Relaxed crystal structures

MgInCl3 (R3m), relaxed in r2SCAN+rVV10:
{"group": "R3m", "cell": {"a": 6.988, "c": 8.569}, "sites": [["In", "3a", 0, 0, 0.046], ["Mg", "3a", 0, 0, 0.5263], ["Cl", "9b", 0.1654, 0.8346, 0.3552]]}

MgGaCl3 (R3m), relaxed in r2SCAN+rVV10:
{"group": "R3m", "cell": {"a": 6.961, "c": 8.651}, "sites": [["Ga", "3a", 0, 0, 0.058], ["Mg", "3a", 0, 0, 0.4785], ["Cl", "9b", 0.1621, 0.8379, 0.2965]]}

MgInBr3 (R3m), relaxed in r2SCAN+rVV10:
{"group": "R3m", "cell": {"a": 7.432, "c": 9.173}, "sites": [["In", "3a", 0, 0, 0.055], ["Mg", "3a", 0, 0, 0.5044], ["Br", "9b", 0.1642, 0.8358, 0.3287]]}

InGeCl3 (R3m), relaxed in r2SCAN+rVV10:
{"group": "R3m", "cell": {"a": 7.223, "c": 10.093}, "sites": [["In", "3a", 0, 0, 0], ["Ge", "3a", 0, 0, 0.5762], ["Cl", "9b", 0.1616, 0.8384, 0.4513]]}

CdInCl3 (R3m), relaxed in r2SCAN+rVV10:
{"group": "R3m", "cell": {"a": 7.303, "c": 9.011}, "sites": [["In", "3a", 0, 0, 0.087], ["Cd", "3a", 0, 0, 0.5324], ["Cl", "9b", 0.1599, 0.8401, 0.3444]]}
